Relaxed structures from a DFT study of these cases:
- the reaction MeSO3H → O3SMe* + H* (by O-H scission; MeSO3H = methanesulfonic acid) on bare Mo(110)
- methanesulfonic acid adsorbed on bare Mo(110)

They can include metastable forms and reference structures, such as a clean host or a free molecule. Learned potentials proposed many of the starting structures, and made any amorphous part.

A slab (CH4Mo64O3S), relaxed in r2SCAN+rVV10 with the first 32 atoms held:
73
Lattice="10.8912 0 0 -3.6304 10.2683 0 0 0 25" pbc="T T F"
Mo 0.908 1.284 6
Mo 3.63 1.284 6
Mo 6.353 1.284 6
Mo 9.076 1.284 6
Mo 0 3.851 6
Mo 2.723 3.851 6
Mo 5.446 3.851 6
Mo 8.168 3.851 6
Mo -0.908 6.418 6
Mo 1.815 6.418 6
Mo 4.538 6.418 6
Mo 7.261 6.418 6
Mo -1.815 8.985 6
Mo 0.908 8.985 6
Mo 3.63 8.985 6
Mo 6.353 8.985 6
Mo 0 0 8.223
Mo 2.723 0 8.223
Mo 5.446 0 8.223
Mo 8.168 0 8.223
Mo -0.908 2.567 8.223
Mo 1.815 2.567 8.223
Mo 4.538 2.567 8.223
Mo 7.261 2.567 8.223
Mo -1.815 5.134 8.223
Mo 0.908 5.134 8.223
Mo 3.63 5.134 8.223
Mo 6.353 5.134 8.223
Mo -2.723 7.701 8.223
Mo 0 7.701 8.223
Mo 2.723 7.701 8.223
Mo 5.446 7.701 8.223
Mo 3.63 1.273 10.445
Mo 6.345 1.289 10.443
Mo 9.081 1.282 10.446
Mo -0.911 6.42 10.447
Mo 0.905 8.983 10.447
Mo 3.628 8.985 10.439
Mo 0.908 1.279 10.453
Mo 2.736 3.842 10.474
Mo 0.002 3.856 10.453
Mo 5.439 3.853 10.479
Mo 8.164 3.86 10.452
Mo 1.817 6.409 10.45
Mo 4.548 6.415 10.459
Mo 7.268 6.414 10.453
Mo -1.816 8.984 10.459
Mo 6.353 8.987 10.462
Mo 0.017 0.01 12.587
Mo 8.161 0.01 12.587
Mo 1.813 2.548 12.59
Mo 7.291 2.56 12.563
Mo 9.976 2.576 12.582
Mo 0.899 5.145 12.594
Mo 6.367 5.095 12.647
Mo 9.06 5.136 12.589
Mo 3.641 5.219 12.649
Mo -2.721 7.698 12.588
Mo 0.009 7.691 12.582
Mo 2.722 7.712 12.575
Mo 5.454 7.747 12.55
Mo -0.925 10.254 12.581
Mo 1.821 10.26 12.571
Mo 4.586 2.489 12.667
H 2.195 4.237 13.675
O 5.008 5.153 14.472
O 4.497 2.788 14.817
S 4.771 4.066 15.526
H 7.078 3.606 15.577
C 6.328 3.879 16.322
O 3.775 4.449 16.469
H 6.575 4.829 16.792
H 6.212 3.095 17.068

A slab (CH4Mo64O3S), relaxed in r2SCAN+rVV10 with the first 32 atoms held:
73
Lattice="10.8912 0 0 -3.6304 10.2683 0 0 0 25" pbc="T T F"
Mo 0.908 1.284 6
Mo 3.63 1.284 6
Mo 6.353 1.284 6
Mo 9.076 1.284 6
Mo 0 3.851 6
Mo 2.723 3.851 6
Mo 5.446 3.851 6
Mo 8.168 3.851 6
Mo -0.908 6.418 6
Mo 1.815 6.418 6
Mo 4.538 6.418 6
Mo 7.261 6.418 6
Mo -1.815 8.985 6
Mo 0.908 8.985 6
Mo 3.63 8.985 6
Mo 6.353 8.985 6
Mo 0 0 8.223
Mo 2.723 0 8.223
Mo 5.446 0 8.223
Mo 8.168 0 8.223
Mo -0.908 2.567 8.223
Mo 1.815 2.567 8.223
Mo 4.538 2.567 8.223
Mo 7.261 2.567 8.223
Mo -1.815 5.134 8.223
Mo 0.908 5.134 8.223
Mo 3.63 5.134 8.223
Mo 6.353 5.134 8.223
Mo -2.723 7.701 8.223
Mo 0 7.701 8.223
Mo 2.723 7.701 8.223
Mo 5.446 7.701 8.223
Mo 0.921 1.277 10.427
Mo 6.336 1.281 10.437
Mo -0.899 6.422 10.44
Mo 1.811 6.417 10.449
Mo 4.542 6.413 10.444
Mo 6.35 8.989 10.436
Mo 3.634 1.284 10.457
Mo 9.071 1.289 10.455
Mo 5.439 3.849 10.459
Mo -0.018 3.861 10.475
Mo 2.719 3.853 10.452
Mo 8.149 3.855 10.479
Mo 7.272 6.403 10.477
Mo -1.814 8.987 10.455
Mo 0.908 8.983 10.459
Mo 3.626 8.991 10.45
Mo -2.71 7.746 12.54
Mo 2.719 0.007 12.584
Mo 5.438 0.016 12.588
Mo 10.878 0.014 12.586
Mo -0.819 2.494 12.611
Mo 1.811 2.568 12.584
Mo 4.562 2.558 12.584
Mo 7.251 2.581 12.628
Mo 3.619 5.133 12.584
Mo 0.895 5.153 12.598
Mo 0.017 7.693 12.591
Mo 2.708 7.708 12.585
Mo 5.435 7.732 12.57
Mo 4.534 10.251 12.564
Mo 6.24 5.229 12.7
Mo -1.775 5.148 12.77
O 8.721 3.293 13.853
O 6.67 5.266 14.844
S 8.14 5.651 14.903
H 7.687 7.929 15.31
H 8.928 3.872 15.593
C 8.191 7.139 15.874
H -1.657 7.392 16.05
O 8.75 4.716 16.07
H 7.66 6.918 16.801

A slab (CH4Mo64O3S), relaxed in r2SCAN+rVV10 with the first 32 atoms held:
73
Lattice="10.8912 0 0 -3.6304 10.2683 0 0 0 25" pbc="T T F"
Mo 0.908 1.284 6
Mo 3.63 1.284 6
Mo 6.353 1.284 6
Mo 9.076 1.284 6
Mo 0 3.851 6
Mo 2.723 3.851 6
Mo 5.446 3.851 6
Mo 8.168 3.851 6
Mo -0.908 6.418 6
Mo 1.815 6.418 6
Mo 4.538 6.418 6
Mo 7.261 6.418 6
Mo -1.815 8.985 6
Mo 0.908 8.985 6
Mo 3.63 8.985 6
Mo 6.353 8.985 6
Mo 0 0 8.223
Mo 2.723 0 8.223
Mo 5.446 0 8.223
Mo 8.168 0 8.223
Mo -0.908 2.567 8.223
Mo 1.815 2.567 8.223
Mo 4.538 2.567 8.223
Mo 7.261 2.567 8.223
Mo -1.815 5.134 8.223
Mo 0.908 5.134 8.223
Mo 3.63 5.134 8.223
Mo 6.353 5.134 8.223
Mo -2.723 7.701 8.223
Mo 0 7.701 8.223
Mo 2.723 7.701 8.223
Mo 5.446 7.701 8.223
Mo 6.354 1.286 10.449
Mo -0.005 3.847 10.446
Mo 8.167 3.849 10.448
Mo 0.906 8.985 10.45
Mo 3.632 8.992 10.443
Mo 0.911 1.286 10.458
Mo 3.633 1.282 10.457
Mo 9.077 1.284 10.453
Mo 2.722 3.853 10.453
Mo 5.429 3.861 10.464
Mo -0.907 6.419 10.451
Mo 1.829 6.406 10.458
Mo 4.535 6.417 10.451
Mo 7.263 6.415 10.457
Mo -1.814 8.985 10.459
Mo 6.352 8.982 10.456
Mo 8.162 -0.001 12.585
Mo 4.539 2.549 12.569
Mo 1.803 2.555 12.576
Mo 7.265 2.565 12.582
Mo 9.978 2.569 12.584
Mo -1.811 5.138 12.588
Mo 0.898 5.129 12.57
Mo 6.369 5.14 12.567
Mo -2.716 7.703 12.593
Mo 0.007 7.7 12.596
Mo 2.726 7.714 12.565
Mo 5.454 7.716 12.576
Mo -0.909 10.259 12.591
Mo 1.815 10.26 12.589
Mo 7.257 10.265 12.593
Mo 3.625 5.145 12.714
H 1.722 6.478 14.822
O 3.74 4.996 14.912
H 4.226 7.701 15.515
O 1.829 6.256 15.81
S 3.236 5.661 16.12
C 4.247 7.07 16.407
H 5.257 6.708 16.6
O 3.148 4.867 17.292
H 3.848 7.597 17.271

A slab (CH4Mo64O3S), relaxed in r2SCAN+rVV10 with the first 32 atoms held:
73
Lattice="10.8912 0 0 -3.6304 10.2683 0 0 0 25" pbc="T T F"
Mo 0.908 1.284 6
Mo 3.63 1.284 6
Mo 6.353 1.284 6
Mo 9.076 1.284 6
Mo 0 3.851 6
Mo 2.723 3.851 6
Mo 5.446 3.851 6
Mo 8.168 3.851 6
Mo -0.908 6.418 6
Mo 1.815 6.418 6
Mo 4.538 6.418 6
Mo 7.261 6.418 6
Mo -1.815 8.985 6
Mo 0.908 8.985 6
Mo 3.63 8.985 6
Mo 6.353 8.985 6
Mo 0 0 8.223
Mo 2.723 0 8.223
Mo 5.446 0 8.223
Mo 8.168 0 8.223
Mo -0.908 2.567 8.223
Mo 1.815 2.567 8.223
Mo 4.538 2.567 8.223
Mo 7.261 2.567 8.223
Mo -1.815 5.134 8.223
Mo 0.908 5.134 8.223
Mo 3.63 5.134 8.223
Mo 6.353 5.134 8.223
Mo -2.723 7.701 8.223
Mo 0 7.701 8.223
Mo 2.723 7.701 8.223
Mo 5.446 7.701 8.223
Mo 6.359 1.279 10.443
Mo 5.444 3.868 10.441
Mo 8.169 3.852 10.442
Mo -0.91 6.418 10.445
Mo 0.911 1.282 10.452
Mo 3.62 1.286 10.453
Mo 9.075 1.284 10.457
Mo 0.007 3.843 10.458
Mo 2.724 3.85 10.461
Mo 1.826 6.411 10.467
Mo 4.537 6.417 10.452
Mo 7.261 6.42 10.454
Mo -1.817 8.981 10.451
Mo 0.907 8.985 10.451
Mo 3.628 8.984 10.46
Mo 6.352 8.984 10.46
Mo 4.571 2.545 12.53
Mo 2.729 0.005 12.594
Mo 5.442 0.003 12.606
Mo 7.259 2.562 12.59
Mo 9.958 2.562 12.567
Mo 6.361 5.131 12.567
Mo 9.071 5.135 12.585
Mo 0.874 5.158 12.552
Mo -2.714 7.706 12.588
Mo -0.002 7.713 12.592
Mo 2.728 7.709 12.583
Mo 5.451 7.707 12.591
Mo 4.533 10.265 12.591
Mo 7.258 10.258 12.588
Mo 1.821 2.562 12.66
Mo 3.628 5.113 12.68
H 3.984 1.839 14.833
O 1.696 3.032 14.93
O 3.482 4.758 14.999
S 2.907 3.545 15.561
O 3.953 2.409 15.7
C 2.551 3.876 17.242
H 1.825 4.687 17.245
H 2.139 2.974 17.687
H 3.474 4.18 17.73

A slab (CH4Mo64O3S), relaxed in r2SCAN+rVV10 with the first 32 atoms held:
73
Lattice="10.8912 0 0 -3.6304 10.2683 0 0 0 25" pbc="T T F"
Mo 0.908 1.284 6
Mo 3.63 1.284 6
Mo 6.353 1.284 6
Mo 9.076 1.284 6
Mo 0 3.851 6
Mo 2.723 3.851 6
Mo 5.446 3.851 6
Mo 8.168 3.851 6
Mo -0.908 6.418 6
Mo 1.815 6.418 6
Mo 4.538 6.418 6
Mo 7.261 6.418 6
Mo -1.815 8.985 6
Mo 0.908 8.985 6
Mo 3.63 8.985 6
Mo 6.353 8.985 6
Mo 0 0 8.223
Mo 2.723 0 8.223
Mo 5.446 0 8.223
Mo 8.168 0 8.223
Mo -0.908 2.567 8.223
Mo 1.815 2.567 8.223
Mo 4.538 2.567 8.223
Mo 7.261 2.567 8.223
Mo -1.815 5.134 8.223
Mo 0.908 5.134 8.223
Mo 3.63 5.134 8.223
Mo 6.353 5.134 8.223
Mo -2.723 7.701 8.223
Mo 0 7.701 8.223
Mo 2.723 7.701 8.223
Mo 5.446 7.701 8.223
Mo 0.904 1.267 10.437
Mo 3.624 1.279 10.446
Mo 6.358 1.278 10.447
Mo 0.004 3.837 10.445
Mo 5.451 3.851 10.442
Mo 8.174 3.854 10.449
Mo -1.822 8.99 10.433
Mo 3.648 8.987 10.438
Mo 9.077 1.283 10.455
Mo 2.714 3.85 10.47
Mo -0.901 6.418 10.459
Mo 1.818 6.414 10.49
Mo 4.546 6.42 10.456
Mo 7.262 6.42 10.454
Mo 0.912 8.974 10.465
Mo 6.354 8.984 10.456
Mo 0.015 0.008 12.577
Mo 2.738 0.019 12.586
Mo 5.455 0.007 12.576
Mo 4.609 2.508 12.578
Mo -0.909 2.573 12.576
Mo 1.849 2.596 12.609
Mo 7.282 2.566 12.589
Mo 3.737 5.035 12.626
Mo -1.79 5.114 12.588
Mo 6.335 5.129 12.594
Mo -2.704 7.691 12.581
Mo 2.77 7.684 12.636
Mo 5.41 7.702 12.596
Mo -0.082 7.768 12.616
Mo 4.546 10.246 12.583
Mo 0.844 5.143 12.679
O 1.271 6.885 13.96
O 2.162 4.224 14.141
H 1.358 6.644 14.919
S 1.859 4.213 15.779
H 3.729 2.749 15.881
H 4.207 4.488 15.855
O 1.726 5.632 16.193
C 3.517 3.748 16.268
H 3.542 3.754 17.358

A slab (CH4Mo64O3S), relaxed in r2SCAN+rVV10 with the first 32 atoms held:
73
Lattice="10.8912 0 0 -3.6304 10.2683 0 0 0 25" pbc="T T F"
Mo 0.908 1.284 6
Mo 3.63 1.284 6
Mo 6.353 1.284 6
Mo 9.076 1.284 6
Mo 0 3.851 6
Mo 2.723 3.851 6
Mo 5.446 3.851 6
Mo 8.168 3.851 6
Mo -0.908 6.418 6
Mo 1.815 6.418 6
Mo 4.538 6.418 6
Mo 7.261 6.418 6
Mo -1.815 8.985 6
Mo 0.908 8.985 6
Mo 3.63 8.985 6
Mo 6.353 8.985 6
Mo 0 0 8.223
Mo 2.723 0 8.223
Mo 5.446 0 8.223
Mo 8.168 0 8.223
Mo -0.908 2.567 8.223
Mo 1.815 2.567 8.223
Mo 4.538 2.567 8.223
Mo 7.261 2.567 8.223
Mo -1.815 5.134 8.223
Mo 0.908 5.134 8.223
Mo 3.63 5.134 8.223
Mo 6.353 5.134 8.223
Mo -2.723 7.701 8.223
Mo 0 7.701 8.223
Mo 2.723 7.701 8.223
Mo 5.446 7.701 8.223
Mo 3.632 1.273 10.435
Mo 9.075 1.286 10.449
Mo -0.005 3.85 10.447
Mo 8.153 3.862 10.449
Mo -0.908 6.417 10.448
Mo 7.269 6.422 10.439
Mo 0.909 8.983 10.448
Mo 3.63 8.986 10.445
Mo 0.91 1.284 10.459
Mo 6.339 1.294 10.453
Mo 2.738 3.842 10.462
Mo 5.428 3.861 10.477
Mo 1.826 6.41 10.45
Mo 4.549 6.412 10.465
Mo -1.814 8.982 10.459
Mo 6.354 8.979 10.455
Mo 8.16 0.012 12.583
Mo 1.816 2.521 12.578
Mo 7.296 2.545 12.556
Mo 9.96 2.583 12.602
Mo -1.81 5.14 12.573
Mo 0.881 5.134 12.568
Mo -2.706 7.72 12.588
Mo 0.007 7.694 12.589
Mo 2.726 7.717 12.576
Mo 5.468 7.734 12.56
Mo -0.886 10.231 12.578
Mo -3.614 10.262 12.616
Mo 1.819 10.257 12.575
Mo 4.539 2.545 12.667
Mo 6.374 5.13 12.659
Mo 3.565 5.174 12.653
H 0.349 1.675 13.712
O 4.756 2.829 14.866
O 6.17 4.858 14.865
O 3.732 5.05 14.878
S 4.894 4.241 15.286
C 4.918 4.224 17.039
H 5.776 3.633 17.354
H 3.988 3.776 17.381
H 5.007 5.253 17.38

A slab (CH4Mo64O3S), relaxed in r2SCAN+rVV10 with the first 32 atoms held:
73
Lattice="10.8912 0 0 -3.6304 10.2683 0 0 0 25" pbc="T T F"
Mo 0.908 1.284 6
Mo 3.63 1.284 6
Mo 6.353 1.284 6
Mo 9.076 1.284 6
Mo 0 3.851 6
Mo 2.723 3.851 6
Mo 5.446 3.851 6
Mo 8.168 3.851 6
Mo -0.908 6.418 6
Mo 1.815 6.418 6
Mo 4.538 6.418 6
Mo 7.261 6.418 6
Mo -1.815 8.985 6
Mo 0.908 8.985 6
Mo 3.63 8.985 6
Mo 6.353 8.985 6
Mo 0 0 8.223
Mo 2.723 0 8.223
Mo 5.446 0 8.223
Mo 8.168 0 8.223
Mo -0.908 2.567 8.223
Mo 1.815 2.567 8.223
Mo 4.538 2.567 8.223
Mo 7.261 2.567 8.223
Mo -1.815 5.134 8.223
Mo 0.908 5.134 8.223
Mo 3.63 5.134 8.223
Mo 6.353 5.134 8.223
Mo -2.723 7.701 8.223
Mo 0 7.701 8.223
Mo 2.723 7.701 8.223
Mo 5.446 7.701 8.223
Mo 3.634 1.275 10.435
Mo -1.818 8.982 10.45
Mo 0.903 8.987 10.443
Mo 0.905 1.282 10.456
Mo 6.354 1.284 10.455
Mo 9.074 1.286 10.46
Mo -0.007 3.856 10.459
Mo 2.723 3.857 10.457
Mo 5.442 3.857 10.453
Mo 8.169 3.853 10.457
Mo -0.901 6.411 10.457
Mo 1.816 6.413 10.463
Mo 4.545 6.416 10.453
Mo 7.265 6.417 10.451
Mo 3.627 8.986 10.461
Mo 6.352 8.983 10.457
Mo 1.805 2.53 12.543
Mo 2.725 7.746 12.549
Mo 5.434 0.021 12.591
Mo 8.185 0.009 12.593
Mo 4.539 2.563 12.59
Mo 7.26 2.571 12.593
Mo 9.975 2.565 12.596
Mo -1.803 5.131 12.593
Mo 3.651 5.084 12.633
Mo 6.329 5.133 12.6
Mo 0.895 5.17 12.632
Mo -2.72 7.695 12.585
Mo -0.008 7.719 12.583
Mo 5.455 7.701 12.585
Mo -0.889 10.261 12.584
Mo 7.253 10.266 12.59
O 2.421 5.281 14.562
H 4.592 4.196 14.893
H 2.242 2.555 15.367
O 4.286 4.388 15.858
S 2.786 4.771 15.914
H 0.87 3.459 16.102
C 1.938 3.253 16.155
O 2.548 5.657 16.995
H 2.221 2.874 17.136
